Relaxed surfaces of Ba6ThO8 (Fm-3m)

Miller indices refer to the conventional cell with roughly a = 11.0 Å. A slab's termination, or an adsorbate's site, needn't be the most stable one. Unless it was free, the lattice is the bulk crystal's, which may come from another functional.

A (111) slab with H added as an adsorbate (24 Ba, 1 H, 32 O and 4 Th atoms, net moment 1 μB), relaxed in r2SCAN with the first 19 atoms held:
61
Lattice="7.7708 0 0 0 13.4595 0 0 0 28.4897" pbc="T T F"
Ba 7.459 11.381 6.91
Ba 1.952 1.549 6.995
Ba 5.736 7.868 6.959
O 7.486 9.264 8.092
O 1.476 12.659 8.079
O 3.662 2.107 8.467
O 5.699 6.024 8.45
O 0.253 2.03 8.611
O 4.169 8.711 8.562
O 6.156 12.292 8.644
O 2.117 5.634 8.98
Ba 5.846 3.412 9.343
Ba 2.097 10.041 9.571
Th 0.033 0.042 9.847
Th 3.872 6.702 9.838
Ba 4.015 13.391 9.759
Ba 0.087 6.7 9.876
Ba 2.088 3.364 10.209
Ba 5.971 9.998 10.209
O 6.078 0.961 11.035
O 2.236 7.875 11.068
O 0.181 11.563 11.122
O 4.067 4.837 11.195
O 1.583 0.83 11.331
O 5.403 7.627 11.392
O 3.813 11.18 11.41
O 7.674 4.547 11.476
Ba 7.504 2.296 12.946
Ba 5.753 5.578 12.928
Ba 1.889 12.257 12.898
Ba 3.687 8.948 13.022
Ba 1.868 5.691 13.078
Ba 5.772 12.424 13.094
O 1.511 3.621 14.589
O 3.79 6.773 14.686
O 7.663 13.425 14.69
O 5.506 10.379 14.769
O 4.025 13.093 14.842
O 6.114 3.304 14.943
O 0.207 6.457 14.892
O 2.154 10.199 14.999
Ba 2.053 1.222 15.755
Ba 5.954 7.834 15.969
Ba 3.973 4.407 16.125
Th 7.754 4.502 16.143
Th 3.863 11.195 16.147
Ba 0.08 11.28 16.194
Ba 5.974 1.161 16.493
Ba 2.093 7.708 16.493
O 5.971 5.553 16.997
O 2.183 12.388 17.271
O 0.271 2.519 17.404
O 1.809 5.206 17.488
O 4.126 9.231 17.465
O 3.559 2.009 17.837
O 7.596 9.113 17.903
O 5.254 12.053 17.911
H 0.507 9.131 18.583
Ba 1.821 3.388 19.055
Ba 3.406 13.366 19.103
Ba 5.491 9.955 19.249

A (111) slab with H added as an adsorbate (24 Ba, 1 H, 32 O and 4 Th atoms, net moment 1 μB), relaxed in r2SCAN with the first 19 atoms held:
61
Lattice="7.7708 0 0 0 13.4595 0 0 0 28.4897" pbc="T T F"
Ba 7.459 11.381 6.91
Ba 1.952 1.549 6.995
Ba 5.736 7.868 6.959
O 7.486 9.264 8.092
O 1.476 12.659 8.079
O 3.662 2.107 8.467
O 5.699 6.024 8.45
O 0.253 2.03 8.611
O 4.169 8.711 8.562
O 6.156 12.292 8.644
O 2.117 5.634 8.98
Ba 5.846 3.412 9.343
Ba 2.097 10.041 9.571
Th 0.033 0.042 9.847
Th 3.872 6.702 9.838
Ba 4.015 13.391 9.759
Ba 0.087 6.7 9.876
Ba 2.088 3.364 10.209
Ba 5.971 9.998 10.209
O 6.08 0.943 11.044
O 4.102 4.801 11.137
O 2.227 7.887 11.063
O 0.18 11.565 11.135
O 1.592 0.831 11.32
O 5.388 7.622 11.396
O 3.832 11.191 11.419
O 7.675 4.532 11.454
Ba 7.518 2.295 12.936
Ba 5.729 5.535 12.903
Ba 1.903 12.262 12.9
Ba 3.641 8.928 13.047
Ba 1.84 5.705 13.098
Ba 5.789 12.396 13.071
O 1.506 3.582 14.634
O 3.772 6.678 14.604
O 7.759 0.078 14.661
O 5.533 10.415 14.727
O 0.19 6.398 14.872
O 4.107 13.15 14.906
O 6.078 3.303 14.975
O 2.213 10.274 14.971
Ba 2.081 1.213 15.789
Ba 5.957 7.85 15.831
Th 7.727 4.497 16.145
Ba 3.914 4.555 16.108
Ba 0.152 11.245 16.234
Th 3.934 11.184 16.168
Ba 6.047 1.081 16.363
Ba 1.958 7.802 16.724
O 5.974 5.544 17.036
O 2.291 12.451 17.348
O 0.273 2.475 17.439
O 4.135 9.204 17.399
O 7.569 9.102 17.525
O 1.752 5.166 17.583
O 5.327 12.022 17.924
O 3.709 2.115 18.117
H 4.439 2.6 18.528
Ba 5.87 9.69 19.053
Ba 1.533 3.439 19.201
Ba 3.528 13.104 19.248

A (111) slab with H added as an adsorbate (24 Ba, 1 H, 32 O and 4 Th atoms), relaxed in r2SCAN with the first 19 atoms held:
61
Lattice="7.7708 0 0 0 13.4595 0 0 0 28.4897" pbc="T T F"
Ba 7.459 11.381 6.91
Ba 1.952 1.549 6.995
Ba 5.736 7.868 6.959
O 7.486 9.264 8.092
O 1.476 12.659 8.079
O 3.662 2.107 8.467
O 5.699 6.024 8.45
O 0.253 2.03 8.611
O 4.169 8.711 8.562
O 6.156 12.292 8.644
O 2.117 5.634 8.98
Ba 5.846 3.412 9.343
Ba 2.097 10.041 9.571
Th 0.033 0.042 9.847
Th 3.872 6.702 9.838
Ba 4.015 13.391 9.759
Ba 0.087 6.7 9.876
Ba 2.088 3.364 10.209
Ba 5.971 9.998 10.209
O 6.09 0.967 11.054
O 2.221 7.863 11.082
O 0.189 11.566 11.13
O 4.077 4.818 11.17
O 1.564 0.852 11.355
O 5.393 7.627 11.399
O 3.801 11.175 11.4
O 7.703 4.53 11.49
Ba 7.533 2.275 12.944
Ba 5.749 5.545 12.904
Ba 1.899 12.263 12.907
Ba 3.643 8.949 13.03
Ba 1.852 5.743 13.083
Ba 5.806 12.4 13.09
O 7.684 0.049 14.646
O 3.8 6.663 14.644
O 1.615 3.645 14.697
O 5.507 10.363 14.69
O 0.142 6.372 14.895
O 4.089 13.117 14.865
O 6.135 3.439 15.004
O 2.204 10.235 14.997
Ba 2.106 1.174 15.796
Ba 5.975 7.959 15.754
Ba 3.908 4.489 16.082
Th 0.071 4.48 16.159
Th 3.934 11.189 16.156
Ba 0.153 11.304 16.278
Ba 5.989 1.159 16.458
Ba 1.992 7.848 16.715
O 2.306 12.396 17.334
O 0.301 2.532 17.388
O 5.955 5.622 17.368
O 4.188 9.201 17.394
O 1.809 5.19 17.531
O 7.542 9.077 17.51
O 5.413 12.054 17.835
O 3.603 1.982 17.858
H 6.065 5.877 18.287
Ba 5.882 9.781 19.048
Ba 1.88 3.295 19.086
Ba 3.622 13.309 19.13

A (111) slab (24 Ba, 32 O and 4 Th atoms), relaxed in r2SCAN with the first 19 atoms held:
60
Lattice="7.7708 0 0 0 13.4595 0 0 0 28.4897" pbc="T T F"
Ba 7.459 11.381 6.91
Ba 1.952 1.549 6.995
Ba 5.736 7.868 6.959
O 7.486 9.264 8.092
O 1.476 12.659 8.079
O 3.662 2.107 8.467
O 5.699 6.024 8.45
O 0.253 2.03 8.611
O 4.169 8.711 8.562
O 6.156 12.292 8.644
O 2.117 5.634 8.98
Ba 5.846 3.412 9.343
Ba 2.097 10.041 9.571
Th 0.033 0.042 9.847
Th 3.872 6.702 9.838
Ba 4.015 13.391 9.759
Ba 0.087 6.7 9.876
Ba 2.088 3.364 10.209
Ba 5.971 9.998 10.209
O 6.081 0.954 11.027
O 2.226 7.882 11.047
O 4.104 4.802 11.134
O 0.184 11.562 11.115
O 1.605 0.826 11.302
O 7.671 4.524 11.423
O 5.4 7.622 11.378
O 3.808 11.18 11.37
Ba 5.742 5.535 12.901
Ba 1.9 12.264 12.903
Ba 7.527 2.293 12.959
Ba 3.645 8.928 13.041
Ba 1.854 5.69 13.104
Ba 5.785 12.417 13.093
O 7.691 0.039 14.629
O 1.514 3.602 14.623
O 3.787 6.692 14.576
O 5.492 10.394 14.699
O 0.22 6.421 14.874
O 4.067 13.116 14.88
O 6.111 3.338 14.953
O 2.195 10.261 14.972
Ba 2.082 1.221 15.786
Ba 5.969 7.854 15.801
Ba 3.969 4.518 16.125
Th 3.916 11.178 16.149
Th 7.754 4.517 16.165
Ba 0.128 11.283 16.231
Ba 5.982 1.175 16.429
Ba 1.959 7.808 16.664
O 6 5.583 17.022
O 0.283 2.506 17.438
O 4.139 9.194 17.393
O 2.269 12.39 17.351
O 7.548 9.117 17.539
O 1.812 5.194 17.552
O 3.598 1.957 17.905
O 5.358 12.029 17.915
Ba 1.851 3.348 19.041
Ba 5.838 9.685 19.007
Ba 3.568 13.3 19.086
